Relaxed structures: amorphous As17Te51Se32

A learned potential made each cell by melting and quenching, and DFT then relaxed it at 0 K.

A cell of the glass, with its volume free (As16Se31Te49), relaxed in r2SCAN+rVV10:
96
Lattice="14.6347 0 0 0 14.6347 0 0 0 14.6347" pbc="T T T"
Te 9.703 7.786 0.306
Te 5.728 7.031 0.394
As 12.04 6.561 0.633
Te 9.396 1.437 0.912
Te 11.206 3.554 1.152
Se 14.329 13.329 1.163
Te 4.127 4.18 1.372
Se 7.024 11.044 1.428
Se 4.014 13.515 1.454
Te 1.983 6.022 1.679
Se 13.545 8.069 1.74
As 12.25 14.255 2.023
Se 10.686 12.354 2.116
Te 2.554 2.037 2.22
As 4.167 11.425 2.594
Te 4.132 7.906 2.844
Te 7.964 12.49 3.113
As 1.071 13.377 3.182
Se 1.82 11.132 3.354
Se 6.649 8.137 3.481
Te 12.339 3.203 3.668
Se 6.288 1.887 3.763
Se 8.878 4.399 3.755
Se 10.687 7.979 3.802
Te 12.48 10.71 3.895
As 13.054 7.153 3.951
Te 1.157 5.391 4.25
Se 9.853 0.767 4.642
Se 5.018 12.608 4.561
Te 3.882 1.887 4.659
As 6.705 4.15 4.753
Te 13.598 13.112 4.773
Se 8.583 10.669 4.908
Se 14.098 8.984 5.082
As 10.232 3.127 5.279
Te 0.467 1.575 5.463
Te 3.625 6.52 5.48
Te 7.782 0.097 5.942
Te 6.517 7.179 5.915
As 9.891 7.622 6.03
As 5.558 10.697 5.997
As 10.459 11.666 6.025
Se 11.434 5.863 6.548
Te 2.141 14.306 6.783
Se 7.23 3.378 7.024
Se 3.315 10.397 6.994
Te 13.894 2.82 7.611
Te 0.801 5.253 7.568
Te 10.973 9.624 7.564
Te 3.297 4.073 7.722
Te 11.442 0.343 8.014
Te 6.113 12.259 8.047
Te 8.954 13.19 8.025
Se 0.203 10.055 8.097
As 4.107 8.488 8.269
Te 13.259 12.129 8.317
Te 6.45 5.328 8.523
Se 4.668 1.038 8.705
As 10.604 5.181 8.796
Se 8.705 6.662 8.985
Te 0.63 13.952 9.03
Se 12.141 6.756 9.746
Se 2.306 8.094 9.818
Te 5.967 9.619 9.852
Te 2.856 2.489 10.056
As 1.386 10.347 10.161
Se 6.342 0.487 10.25
Se 10.723 0.985 10.355
Te 9.502 9.93 10.743
Te 8.142 2.331 10.755
Te 12.98 2.938 10.989
Te 0.585 4.59 10.996
Te 10.731 12.443 10.973
Se 6.054 7.28 11.101
Se 14.089 9.589 11.35
As 11.086 6.83 11.96
As 0.794 0.579 12.196
Te 10.452 4.254 12.283
Te 6.24 12.141 12.341
Se 13.635 13.667 12.262
Te 6.112 3.714 12.382
Se 2.892 13.949 12.527
Te 4.069 7.116 12.717
Se 13.156 6.852 13.166
Te 8.156 10.061 13.192
Te 1.996 3.768 13.324
Te 3.737 10.375 13.624
Te 14.476 10.592 13.644
Te 7.579 14.342 13.611
Te 10.258 12.347 13.787
Te 8.126 5.385 13.854
Te 11.621 0.259 13.993
Te 5.533 1.567 14.076
Se 0.483 1.937 14.238
As 2.44 12.568 14.406
Se 1.645 9.035 14.579

A cell of the glass, with its volume free (As18Se33Te53), relaxed in r2SCAN+rVV10:
104
Lattice="15.1604 0 0 0 15.1604 0 0 0 15.1604" pbc="T T T"
Te 14.931 12.956 0.225
Se 5.202 2.754 0.371
Se 13.351 5.039 0.378
Te 10.63 11.84 0.545
Te 6.315 10.493 0.859
Se 11.112 14.352 0.984
Te 7.524 5.612 1.13
Te 7.501 13.038 1.072
Se 8.312 1.329 1.458
Se 13.524 1.66 1.772
Te 5.113 14.279 1.813
Se 2.798 8.998 1.926
Te 11.386 7.307 2.164
Te 2.187 3.726 2.302
Te 8.692 7.714 2.424
As 6.24 2.068 2.516
As 13.077 3.878 2.546
Te 0.647 7.753 2.533
Se 13.641 10.176 2.529
Se 10.639 3.975 2.71
Se 2.036 12.825 2.898
Te 0.705 1.439 3.115
As 9.971 1.701 3.185
Te 11.223 11.292 3.297
Se 6.919 4.214 3.43
Se 5.241 11.136 3.793
As 15.065 13.318 3.848
Te 1.426 5.629 4.122
Se 5.362 7.525 4.14
As 3.75 9.384 4.167
Te 8.893 12.919 4.411
As 14.814 10.921 4.45
Te 3.678 13.473 4.987
Te 3.142 1.19 5.067
Te 8.258 2.233 5.122
Te 14.165 2.239 5.429
Se 12.103 7.685 5.53
As 9.893 8.415 5.978
Se 4.849 4.585 6.12
Te 12.667 11.224 6.088
Te 10.101 0.262 6.344
Se 13.076 13.79 6.321
Te 8.678 6.08 6.425
As 4.789 6.979 6.376
Te 0.512 13.723 6.36
Te 1.475 2.696 6.753
Te 8.459 11.659 6.786
Se 5.609 14.366 6.879
Te 15.09 5.535 7.53
Se 4.101 11.12 7.601
Se 6.832 7.265 7.689
As 13.11 2.393 8.067
As 12.467 7.676 8.127
Se 10.465 8.999 8.3
Te 3.951 4.091 8.495
Te 8.934 13.866 8.468
Se 11.475 5.48 8.56
Se 0.462 9.548 8.628
Te 10.533 1.982 8.653
As 4.899 13.145 8.693
Te 7.222 2.246 8.963
Te 2.121 6.117 9.121
Te 13.906 11.44 9.111
Se 14.331 0.781 9.272
As 13.53 4.488 9.402
Te 2.493 14.135 9.351
Te 4.594 9.509 9.523
Te 7.325 9.812 9.767
As 7.776 4.53 10.299
Te 12.363 14.177 10.371
Se 0.269 8.377 10.663
Te 7.172 12.477 10.707
Te 6.388 0.528 10.926
Te 0.968 2.63 10.93
Te 3.532 0.948 11.037
Te 12.645 8.678 10.992
Te 10.143 4.034 11.406
Se 11.29 11.902 11.398
Te 0.422 11.855 11.472
Se 10.066 8.174 11.921
Se 14.399 14.091 11.975
Se 13.12 6.511 12.296
Te 6.403 3.995 12.461
Te 4.033 10.932 12.492
Te 2.835 4.084 12.588
Te 13.862 2.461 12.661
Te 9.265 12.521 12.817
Se 9.074 0.126 12.975
Te 3.027 8.415 13.039
Te 7.115 7.053 13.451
As 11.046 6.749 13.56
Te 8.934 2.946 13.699
Se 1.021 5.501 13.65
Te 14.78 10.645 13.947
As 11.349 15.096 13.859
As 1.901 13.64 13.951
Te 8.174 9.66 14.069
Se 11.48 2.261 14.495
As 4.761 0.486 14.735
Se 3.673 12.197 14.731
As 15.125 3.62 14.758
Se 2.359 0.592 15.039
Te 4.772 7.463 14.977
Se 11.81 8.48 15.117

A cell of the glass, with its volume free (As16Se31Te49), relaxed in r2SCAN+rVV10:
96
Lattice="14.6109 0 0 0 14.6109 0 0 0 14.6109" pbc="T T T"
Te 7.949 8.382 0.4
Se 0.244 2.16 0.736
Se 13.098 13.201 0.819
Te 5.025 0.628 1.159
As 11.025 11.662 1.249
Te 11.993 9.138 1.269
Se 8.328 11.298 1.277
Te 4.85 7.637 1.355
Te 1.055 9.941 1.84
As 12.492 4.274 1.892
Se 2.551 6.504 1.914
Te 3.893 10.31 1.92
As 3.63 4.392 1.989
Te 8.95 0.947 2.068
Te 6.85 2.722 2.136
Te 1.461 3.079 2.806
Se 13.748 6.214 2.797
Te 1.283 13.678 3.022
Se 10.403 4.553 3.092
Te 8.146 7.699 3.062
Te 10.969 7.569 3.372
Se 11.205 12.499 3.518
Te 7.389 10.908 3.586
Se 12.267 1.201 3.678
As 10.14 2.239 4.005
Te 3.306 0.735 4.053
Te 7.221 13.616 4.369
Te 4.637 4.267 4.546
Te 1.931 9.695 4.541
Te 10.379 10.681 5.086
As 14.338 6.641 5.151
As 13.36 2.687 5.342
Te 1.19 12.299 5.397
Te 4.664 13.181 5.387
Te 7.592 4.856 5.744
Se 5.995 7.956 5.746
Te 3.556 6.455 5.805
Se 12.681 9.841 5.94
Se 1.194 4.946 5.983
Se 12.389 5.966 6.445
Se 14.529 0.977 6.586
Te 7.786 2.192 6.634
As 12.174 0.316 6.977
Se 11.566 2.677 6.991
As 5.101 9.605 7.178
Se 7.086 10.916 7.34
Se 5.451 1.676 7.452
Se 9.255 8.051 7.602
Se 1.362 8.23 7.596
As 12.569 11.579 7.613
Te 9.252 5.51 7.935
As 13.82 5.084 8.23
Te 9.333 13.914 8.306
Te 1.767 10.633 8.439
Te 5.895 12.725 8.715
As 5.762 6.326 8.813
As 11.373 8.445 8.775
Se 10.705 10.765 8.926
Te 2.399 14.51 8.874
Te 2.902 3.489 9.209
Se 14.065 10.89 9.421
Se 5.196 8.619 9.477
Te 11.856 14.236 9.531
Te 0.092 7.126 9.595
As 5.29 2.477 9.755
Se 9.812 2.892 9.949
Se 3.641 5.881 9.905
Te 8.263 0.933 10.432
Te 12.198 5.179 10.448
As 12.032 2.284 10.609
Se 7.261 5.722 10.599
Te 7.699 9.646 10.836
Te 0.496 13.878 10.802
Te 4.394 0.231 10.906
Se 6.306 11.735 11.178
Te 10.911 7.779 11.309
Se 0.368 1.509 11.993
Te 1.23 4.801 12.113
Te 5.515 6.147 12.543
Te 2.039 8.464 12.467
Te 10.223 13.138 12.598
Se 7.385 2.597 12.744
Te 9.764 10.332 12.688
Se 13.023 10.477 12.882
As 12.858 12.899 13.101
Te 11.536 1.68 13.154
Te 3.347 3.487 13.401
Te 1.018 10.823 13.408
Te 6.651 0.261 13.466
Te 0.067 6.764 13.642
Te 9.733 3.686 13.746
As 1.937 1.274 13.853
Te 3.549 13.091 14.071
Se 4.882 10.889 14.203
Se 11.935 5.435 14.513
Se 7.203 5.851 14.468

A cell of the glass, with its volume free (As18Se33Te53), relaxed in r2SCAN+rVV10:
104
Lattice="15.1468 0 0 0 15.1468 0 0 0 15.1468" pbc="T T T"
As 14.939 0.592 0.031
As 5.753 8.734 0.064
Se 2.373 14.419 0.201
Te 6.45 2.536 0.321
Te 14.578 10.651 0.682
Te 2.218 10.933 0.686
Se 5.431 11.041 1.017
Te 13.204 13.045 1.158
Te 11.078 3.624 1.334
Te 8.962 0.196 1.438
As 10.968 9.082 1.364
Te 1.429 7.078 1.591
Te 2.321 4.41 1.982
Te 14.989 3.171 2.1
Te 7.247 4.438 2.241
As 3.647 14.05 2.305
Se 9.677 10.828 2.365
Te 13.849 6.739 2.46
Se 6.165 8.3 2.48
Se 4.233 1.195 2.882
Te 10.61 7.062 3.148
Te 4.771 6.437 3.448
Se 7.526 14.51 3.381
Te 10.36 2.459 3.74
Te 13.981 9.172 3.773
Se 1.899 13.642 3.884
Te 13.352 12.872 3.974
Te 2.299 11.028 4.05
Te 0.613 1.589 4.294
Te 2.432 7.74 4.452
As 9.426 13.521 4.459
Te 13.239 0.421 4.592
Te 7.324 3.13 4.631
Se 8.803 8.106 4.639
As 10.07 10.156 4.654
Se 4.709 11.152 4.952
As 3.883 1.165 5.296
Se 8.285 11.599 5.462
Se 4.822 3.344 5.589
Te 10.777 4.605 5.864
Se 13.744 8.302 6.202
Te 5.871 14.838 6.296
Se 13.011 3.491 6.359
Se 9.596 15.074 6.36
Te 0.094 5.643 6.702
As 11.436 8.452 7.058
Se 13.626 12.284 7.091
Te 4.466 12.587 7.053
Te 2.138 7.499 7.368
Te 0.796 11.282 7.397
Te 1.1 3.195 7.712
Se 5.983 5.947 7.701
Te 13.845 14.809 7.771
Se 10.881 6.342 8.006
Te 5.851 8.427 8.186
Te 10.507 13.495 8.154
Te 8.132 12.102 8.545
Te 8.757 2.925 8.581
As 3.84 1.347 8.656
As 3.951 5.137 8.826
Te 12.478 2.353 8.882
Te 12.435 9.621 9.184
Te 14.867 8.098 9.664
Se 5.078 14.636 9.707
Se 5.019 3.108 9.763
As 0.603 10.754 9.934
Se 2.939 10.507 10.01
Te 13.297 4.892 10.118
Se 14.115 13.622 10.126
Se 1.995 0.828 10.212
Te 8.402 1.005 10.371
Te 0.792 4.044 10.362
Te 8.591 5.03 10.443
As 6.136 7.613 10.715
Se 4.013 6.399 10.911
Se 9.115 9.15 10.855
Se 7.549 12.666 10.983
Te 11.527 0.985 11.371
As 14.188 0.416 11.5
As 11.177 8.156 11.529
As 3.414 14.501 11.474
Te 11.107 12.279 11.63
Se 5.643 9.667 11.907
As 3.235 9.309 12.238
As 8.867 11.134 12.324
Te 8.072 3.265 12.496
Te 0.067 8.183 12.589
Se 4.595 1.003 12.827
Te 12.42 10.175 12.811
Te 12.608 3.37 12.853
Se 2.647 11.408 13.3
Te 0.832 5.71 13.431
Se 14.178 14.124 13.453
Se 1.018 2.048 13.635
Te 7.363 5.828 13.651
Te 10.451 6.84 13.825
Te 4.913 4.558 14.35
Te 5.813 12.929 14.462
Se 13.82 5.151 14.631
As 3.147 1.497 14.696
Se 3.678 7.807 14.718
Te 8.524 13.296 14.71
Te 12.144 1.455 15.037
Se 9.183 8.704 14.968

A cell of the glass, with its volume free (As16Se31Te49), relaxed in r2SCAN+rVV10:
96
Lattice="14.7035 0 0 0 14.7035 0 0 0 14.7035" pbc="T T T"
Se 12.094 5.646 0.129
Te 8.477 14.1 0.304
Te 1.304 4.665 0.375
Te 9.203 6.355 0.352
Se 10.213 2.602 0.683
Se 6.829 7.61 0.779
As 9.79 11.447 0.94
As 3.337 8.018 0.999
Se 6.465 1.955 1.116
Te 10.78 8.91 1.161
Se 2.396 10.157 1.222
As 4.757 3.653 1.406
Se 0.314 1.929 1.468
Te 4.625 12.723 1.926
Se 2.121 13.477 1.877
Se 12.319 0.127 2.038
Te 14.427 9.301 1.992
Se 13.974 11.856 2.09
As 2.522 1.124 2.2
Te 7.589 11.216 2.367
Te 0.205 5.653 2.712
As 7.549 8.584 2.814
Te 5.593 0.385 3.029
Se 5.875 5.106 3.033
Te 10.03 14.486 3.164
Se 12.109 8.773 3.336
Te 2.562 6.948 3.497
Se 5.463 8.944 4.039
As 1.189 9.145 4.245
Se 1.849 1.144 4.618
Te 13.699 12.229 4.606
Te 5.425 3.439 4.922
Te 9.261 6.116 4.944
Te 10.58 12.402 4.988
Te 1.708 13.394 5.162
Se 11.737 5.492 5.294
Te 8.051 2.428 5.422
Se 14.19 7.953 5.407
Te 7.87 12.568 5.512
Se 11.125 1.702 5.915
As 6.062 7.453 5.896
Te 14.403 3.755 6.121
Te 8.479 8.411 6.498
As 11.782 3.728 7.013
Te 11.471 10.123 7.181
Te 8.548 4.383 7.324
Te 4.603 11.75 7.265
Se 4.739 8.523 7.52
Te 0.609 8.171 7.73
Te 5.035 14.429 7.707
Se 0.972 10.683 7.807
Te 13.427 12.242 7.822
Te 1.201 13.977 7.857
Te 8.329 14.203 7.887
Te 1.267 2.799 8.137
Te 11.262 0.128 8.391
Te 6.634 10.396 8.652
Se 5.424 3.058 9.097
Te 2.409 5.067 9.384
Se 11.569 6.433 9.458
Se 10.625 9.904 9.592
Te 7.925 2.593 9.65
As 13.695 5.175 9.662
Se 7.885 12.498 9.739
As 12.544 8.586 10.167
Se 13.069 2.903 10.263
Te 2.84 8.965 10.31
Te 4.136 0.158 10.445
As 5.177 5.151 10.388
Se 3.703 12.314 10.792
Se 11.29 13.773 10.919
Te 7.783 5.582 11
As 13.108 12.279 11.095
Se 0.285 13.926 11.089
Se 6.915 8.063 11.329
Te 10.961 3.29 11.756
Te 2.313 3.317 11.864
Se 14.203 5.989 11.868
Te 1.037 10.024 12.062
Te 8.187 0.538 12.326
As 4.883 3.568 12.295
Te 4.53 7.763 12.277
As 1.919 12.539 12.347
As 11.866 6.291 12.46
Se 11.996 8.727 12.542
Te 6.406 10.937 13.092
Te 9.089 10.726 13.173
Te 6.091 13.726 13.421
Te 3.026 1.034 13.614
Te 12.56 11.885 13.702
Te 0.243 0.72 13.808
Te 8.492 3.801 13.831
As 12.184 3.276 14.197
Se 5.038 5.111 14.168
Te 11.736 14.505 14.243
Se 1.617 7.153 14.283

A cell of the glass, with its volume free (As18Se33Te53), relaxed in r2SCAN+rVV10:
104
Lattice="15.1037 0 0 0 15.1037 0 0 0 15.1037" pbc="T T T"
Te 3.007 5.176 0.302
Se 9.643 7.069 0.32
Se 2.574 10.417 0.489
As 8.815 9.323 0.736
Te 14.943 2.452 1.249
Te 6.482 3.508 1.199
Te 2.081 14.601 1.227
Te 5.555 14.426 1.433
Te 11.669 13.955 1.52
Te 12.38 10.053 1.587
Te 8.053 12.927 1.7
Se 10.947 2.802 1.781
As 0.691 11.123 1.876
Te 9.488 0.507 2.14
Te 3.713 8.711 2.099
Se 12.552 6.318 2.448
Se 14.606 9.063 2.353
As 6.06 10.349 2.582
As 10.28 7.208 2.686
Te 6.871 5.452 3.067
As 3.619 12.586 3.116
Te 6.333 1.54 3.171
Te 2.281 5.674 3.29
Te 13.486 14.258 3.501
Te 13.163 2.46 3.581
Se 7.53 8.876 3.569
Se 2.619 3.198 3.805
Se 9.299 5.276 3.802
Se 1.925 10.924 3.95
Te 11.269 11.152 3.971
Se 12.962 5.066 4.332
Se 3.34 14.596 4.499
Se 5.341 11.488 4.555
Se 0.042 2.423 5.468
As 4.3 3.761 5.516
Te 10.475 8.96 5.475
Se 8.717 13.598 5.601
As 14.689 11.462 5.672
Te 5.331 7.947 5.807
Te 1.162 14.573 5.872
Te 1.321 6.327 6.005
Te 11.244 0.952 6.091
Se 9.663 2.965 6.226
As 7.152 0.224 6.27
Se 14.549 9.18 6.458
Te 12.307 12.567 6.658
Se 4.316 1.667 6.772
Te 2.983 8.737 7.021
As 7.693 11.88 6.964
Se 1.229 12.338 7.221
Se 2.941 4.835 7.288
Te 13.441 2.014 7.416
As 12.319 9.242 7.432
Te 5.61 13.396 7.402
Te 6.264 5.871 7.498
Te 8.989 6.393 7.519
Se 12.223 6.998 8.147
Se 7.741 0.74 8.547
As 8.858 2.911 8.503
Te 4.836 10.458 8.517
Te 8.711 8.751 9.042
As 3.61 1.976 9.103
Te 12.56 13.701 9.205
Te 1.187 3.143 9.386
Te 8.949 12.306 9.359
Te 0.563 14.47 9.73
Te 10.907 1.942 9.863
Te 3.358 14.557 9.893
Te 2.998 11.195 10.422
Te 5.68 3.057 10.469
Se 1.14 7.135 10.467
Te 11.232 9.992 10.482
Se 12.005 4.089 10.6
Te 13.712 11.561 10.601
Te 3.681 7.194 10.651
Se 6.796 8.494 10.691
Te 12.648 7.637 10.914
Se 7.182 12.934 11.099
Te 0.225 1.518 11.419
Se 8.47 5.055 11.362
As 8.51 14.916 11.741
Te 0.346 5.403 12.172
Te 3.782 9.316 12.385
Te 4.177 4.045 12.522
As 10.601 4.875 12.453
As 5.119 0.116 12.646
Te 7.716 7.2 12.756
As 13.153 12.083 13.236
Se 10.177 13.866 13.172
Se 9.89 2.838 13.497
Se 14.852 10.344 13.537
Se 7.253 0.591 13.647
Te 13.121 8.451 13.744
Te 4.748 12.896 13.87
Te 1.829 13.366 13.863
Se 14.184 14.042 13.897
As 8.512 12.358 14.091
Te 3.728 1.772 14.195
Se 10.138 10.604 14.188
Se 6.818 9.487 14.49
Te 13.499 4.014 14.618
Te 0.701 6.697 14.589
As 11.795 2.003 14.733
Te 5.004 7.333 15.077
